Relaxed structures from a DFT study of Ni(CH2CHCH) adsorbed on Al/Ni-terminated NiAl(110) precovered with 12.8 Al per nm²

They can include metastable forms and reference structures, such as a clean host or a free molecule. Learned potentials proposed many of the starting structures, and made any amorphous part.

A slab (Al44C3H4Ni33), relaxed in rev-vdW-DF2 with the first 32 atoms held:
84
Lattice="9.9787 0 0 -3.3262 9.408 0 0 0 25" pbc="T T F"
Ni 0 0 6
Al 2.495 0 6
Ni 4.989 0 6
Al 7.484 0 6
Al -0.832 2.352 6
Ni 1.663 2.352 6
Al 4.158 2.352 6
Ni 6.652 2.352 6
Ni -1.663 4.704 6
Al 0.832 4.704 6
Ni 3.326 4.704 6
Al 5.821 4.704 6
Al -2.495 7.056 6
Ni 0 7.056 6
Al 2.495 7.056 6
Ni 4.989 7.056 6
Al 0.832 1.176 8.037
Ni 3.326 1.176 8.037
Al 5.821 1.176 8.037
Ni 8.316 1.176 8.037
Ni 0 3.528 8.037
Al 2.495 3.528 8.037
Ni 4.989 3.528 8.037
Al 7.484 3.528 8.037
Al -0.832 5.88 8.037
Ni 1.663 5.88 8.037
Al 4.158 5.88 8.037
Ni 6.653 5.88 8.037
Ni -1.663 8.232 8.037
Al 0.832 8.232 8.037
Ni 3.326 8.232 8.037
Al 5.821 8.232 8.037
Ni 9.949 0.017 10.017
Al 4.155 2.341 10.043
Al -0.83 2.364 10.024
Ni 3.347 4.689 10.03
Al 5.843 4.719 10.019
Ni 0.008 7.049 10.046
Al 4.139 9.401 10.048
Ni 1.658 2.351 10.091
Ni 6.662 2.35 10.055
Ni -1.643 4.722 10.057
Al 0.86 4.726 10.097
Al 2.474 7.026 10.097
Al -2.472 7.095 10.113
Ni 5.006 7.055 10.063
Al -0.86 9.382 10.114
Ni 1.623 9.384 10.08
Ni 8.358 1.191 12.001
Ni -0.021 3.487 12.043
Ni 5.01 3.575 11.958
Al 0.844 1.118 12.09
Ni 3.354 1.238 12.11
Al 5.848 1.207 12.094
Al 7.489 3.511 12.126
Al 2.466 3.567 12.128
Ni 6.627 5.844 12.066
Al -0.867 5.859 12.087
Al 4.121 5.889 12.089
Al 5.834 8.198 12.084
Al 0.779 8.264 12.127
Ni 3.272 8.26 12.059
Ni 1.582 5.908 12.39
Ni -1.672 8.136 12.724
Al 4.221 2.485 14.005
Al 4.244 9.37 14.018
Al -0.734 2.235 14.142
Al 5.741 4.658 14.103
Al 2.67 7.234 14.136
Al 2.514 0.441 14.18
Al 0.566 4.472 14.222
Ni 5.223 0.217 14.348
Al 7.321 6.606 14.352
Al -0.09 6.996 14.509
Al 6.692 9.128 14.561
Al 3.108 4.764 14.748
Al 6.691 2.285 14.829
C 1.206 8.046 15.652
C 2.84 0.449 16.169
H 1.98 7.523 16.249
C 0.917 9.33 16.199
H 2.762 1.476 16.559
H -1.17 9.211 16.749
H 4.906 0.291 16.995

A slab (Al44C3H4Ni33), relaxed in rev-vdW-DF2 with the first 32 atoms held:
84
Lattice="9.9787 0 0 -3.3262 9.408 0 0 0 25" pbc="T T F"
Ni 0 0 6
Al 2.495 0 6
Ni 4.989 0 6
Al 7.484 0 6
Al -0.832 2.352 6
Ni 1.663 2.352 6
Al 4.158 2.352 6
Ni 6.652 2.352 6
Ni -1.663 4.704 6
Al 0.832 4.704 6
Ni 3.326 4.704 6
Al 5.821 4.704 6
Al -2.495 7.056 6
Ni 0 7.056 6
Al 2.495 7.056 6
Ni 4.989 7.056 6
Al 0.832 1.176 8.037
Ni 3.326 1.176 8.037
Al 5.821 1.176 8.037
Ni 8.316 1.176 8.037
Ni 0 3.528 8.037
Al 2.495 3.528 8.037
Ni 4.989 3.528 8.037
Al 7.484 3.528 8.037
Al -0.832 5.88 8.037
Ni 1.663 5.88 8.037
Al 4.158 5.88 8.037
Ni 6.653 5.88 8.037
Ni -1.663 8.232 8.037
Al 0.832 8.232 8.037
Ni 3.326 8.232 8.037
Al 5.821 8.232 8.037
Al 4.162 2.344 10.028
Al -0.821 2.356 10.007
Al 5.832 4.685 10.03
Ni -0.028 7.076 10.017
Al 4.145 9.381 10.049
Al 2.476 0.005 10.068
Ni 6.659 2.337 10.059
Ni 1.669 2.377 10.087
Ni -1.618 4.71 10.059
Al 0.867 4.744 10.094
Ni 3.356 4.7 10.064
Al 2.475 7.023 10.127
Ni 4.968 7.028 10.093
Al -2.49 7.074 10.071
Ni 1.651 9.39 10.071
Ni 6.641 9.405 10.072
Ni 8.33 1.205 11.95
Ni -0.021 3.476 12.021
Ni 5.001 3.487 12.001
Ni 6.646 5.823 11.988
Al 0.857 1.16 12.12
Ni 3.339 1.228 12.053
Al 7.489 3.53 12.137
Al 2.471 3.596 12.119
Al -0.783 5.858 12.089
Al 0.822 8.211 12.055
Al 5.853 8.2 12.113
Ni 3.328 8.272 12.132
Al 5.807 1.17 12.152
Al 4.126 5.909 12.188
Ni -1.628 8.247 12.181
Ni 1.714 5.937 12.824
Al 7.633 0.09 13.999
Al 9.173 2.247 14.116
Al 4.024 2.427 14.139
Al 5.776 4.752 14.053
Al 7.452 6.768 14.093
Al 2.779 0.085 14.183
Al 0.591 4.337 14.22
Al 2.322 7.755 14.291
Ni 5.117 7.235 14.408
Al -0.059 6.881 14.611
Al 6.595 2.407 14.749
Al 3.157 4.914 14.691
Al -3.099 9.242 14.657
C 3.631 8.01 15.76
H 3.886 8.983 16.218
C 4.216 6.906 16.416
C 3.487 5.613 16.553
H 4.085 4.854 17.081
H 2.54 5.755 17.102
H 5.034 7.101 17.125

A slab (Al44C3H4Ni33), relaxed in rev-vdW-DF2 with the first 32 atoms held:
84
Lattice="9.9787 0 0 -3.3262 9.408 0 0 0 25" pbc="T T F"
Ni 0 0 6
Al 2.495 0 6
Ni 4.989 0 6
Al 7.484 0 6
Al -0.832 2.352 6
Ni 1.663 2.352 6
Al 4.158 2.352 6
Ni 6.652 2.352 6
Ni -1.663 4.704 6
Al 0.832 4.704 6
Ni 3.326 4.704 6
Al 5.821 4.704 6
Al -2.495 7.056 6
Ni 0 7.056 6
Al 2.495 7.056 6
Ni 4.989 7.056 6
Al 0.832 1.176 8.037
Ni 3.326 1.176 8.037
Al 5.821 1.176 8.037
Ni 8.316 1.176 8.037
Ni 0 3.528 8.037
Al 2.495 3.528 8.037
Ni 4.989 3.528 8.037
Al 7.484 3.528 8.037
Al -0.832 5.88 8.037
Ni 1.663 5.88 8.037
Al 4.158 5.88 8.037
Ni 6.653 5.88 8.037
Ni -1.663 8.232 8.037
Al 0.832 8.232 8.037
Ni 3.326 8.232 8.037
Al 5.821 8.232 8.037
Al 4.165 2.349 10.021
Al -0.812 2.358 10.046
Al 0.841 4.701 10.036
Al 5.822 4.683 10.02
Ni 1.672 2.339 10.076
Ni 6.669 2.343 10.072
Ni -1.637 4.695 10.065
Ni 3.33 4.716 10.069
Ni 4.993 7.046 10.076
Al -2.478 7.069 10.075
Ni 0.008 7.053 10.092
Al 2.494 7.058 10.058
Al -0.837 9.39 10.078
Ni 1.655 9.405 10.085
Al 4.162 9.398 10.074
Ni 6.652 9.405 10.085
Ni 8.367 1.229 12.031
Ni 5.008 3.489 12.003
Ni 6.622 5.804 11.982
Ni 1.622 5.866 12.046
Al 0.863 1.169 12.121
Ni 3.361 1.223 12.052
Al 5.84 1.166 12.122
Al 2.518 3.542 12.096
Al 7.508 3.533 12.148
Ni 0.053 3.554 12.096
Al -0.859 5.872 12.127
Al 4.132 5.872 12.146
Ni 3.306 8.195 12.123
Al 5.827 8.194 12.114
Ni -1.652 8.24 12.186
Al 0.826 8.255 12.153
Al 7.467 0.037 14.014
Al 5.687 4.74 14.037
Al -0.676 2.391 14.15
Al 4.135 2.373 14.114
Al 7.381 6.748 14.101
Al 2.411 7.012 14.099
Al 2.658 0.184 14.169
Al 0.863 4.628 14.169
Ni 5.026 7.221 14.401
Al -3.234 9.252 14.607
Al -0.169 7.093 14.729
Al 6.739 2.446 14.751
Al 3.253 4.538 15.297
C 3.395 7.697 15.682
H 3.3 8.767 15.973
C 4.252 6.946 16.503
C 3.947 5.53 16.898
H 4.939 7.495 17.166
H 4.834 5.019 17.307
H 3.183 5.55 17.698

A slab (Al44C3H4Ni33), relaxed in rev-vdW-DF2 with the first 32 atoms held:
84
Lattice="9.9787 0 0 -3.3262 9.408 0 0 0 25" pbc="T T F"
Ni 0 0 6
Al 2.495 0 6
Ni 4.989 0 6
Al 7.484 0 6
Al -0.832 2.352 6
Ni 1.663 2.352 6
Al 4.158 2.352 6
Ni 6.652 2.352 6
Ni -1.663 4.704 6
Al 0.832 4.704 6
Ni 3.326 4.704 6
Al 5.821 4.704 6
Al -2.495 7.056 6
Ni 0 7.056 6
Al 2.495 7.056 6
Ni 4.989 7.056 6
Al 0.832 1.176 8.037
Ni 3.326 1.176 8.037
Al 5.821 1.176 8.037
Ni 8.316 1.176 8.037
Ni 0 3.528 8.037
Al 2.495 3.528 8.037
Ni 4.989 3.528 8.037
Al 7.484 3.528 8.037
Al -0.832 5.88 8.037
Ni 1.663 5.88 8.037
Al 4.158 5.88 8.037
Ni 6.653 5.88 8.037
Ni -1.663 8.232 8.037
Al 0.832 8.232 8.037
Ni 3.326 8.232 8.037
Al 5.821 8.232 8.037
Al 2.494 7.044 10.027
Al 7.481 7.058 10.03
Al -0.835 9.388 10.027
Ni 1.686 9.396 10.041
Ni 0.002 0.005 10.075
Al 7.506 0.028 10.071
Ni 1.66 2.335 10.099
Al 9.145 2.344 10.102
Al 4.17 2.359 10.068
Ni 6.666 2.372 10.07
Al 0.831 4.685 10.06
Ni 3.33 4.692 10.074
Al 5.82 4.71 10.056
Ni 8.305 4.704 10.069
Ni -0.005 7.041 10.06
Ni 4.989 7.067 10.072
Ni 3.281 1.109 12.003
Ni 1.678 5.889 12.012
Ni -1.655 8.19 12.017
Ni 3.311 8.205 12.014
Al 5.806 1.155 12.061
Al 2.532 3.506 12.131
Ni 5.05 3.565 12.098
Al 7.514 3.56 12.127
Al -0.815 5.882 12.124
Al 4.182 5.875 12.113
Ni 6.683 5.932 12.068
Al 0.832 8.23 12.123
Al 5.81 8.257 12.13
Al 0.797 1.164 12.152
Ni 0.042 3.541 12.151
Ni 8.284 1.183 12.26
Al 2.379 0.074 14.049
Al 4.184 2.117 14.016
Al 0.837 4.792 14.093
Al 2.533 7.039 14.086
Al 7.419 7.063 14.143
Al 3.965 9.189 14.132
Al -0.712 2.473 14.156
Al 5.992 4.826 14.167
Al 6.659 2.308 14.549
Ni 1.919 2.616 14.497
Al 3.448 4.608 14.629
Al -0.006 7.168 14.804
Al 6.415 9.318 15.06
C -0.389 1.66 16
C 0.783 2.457 16.411
H 2.278 0.92 16.625
C 2.087 1.993 16.555
H 8.726 1.758 16.678
H 0.584 3.474 16.78
H 2.839 2.63 17.024
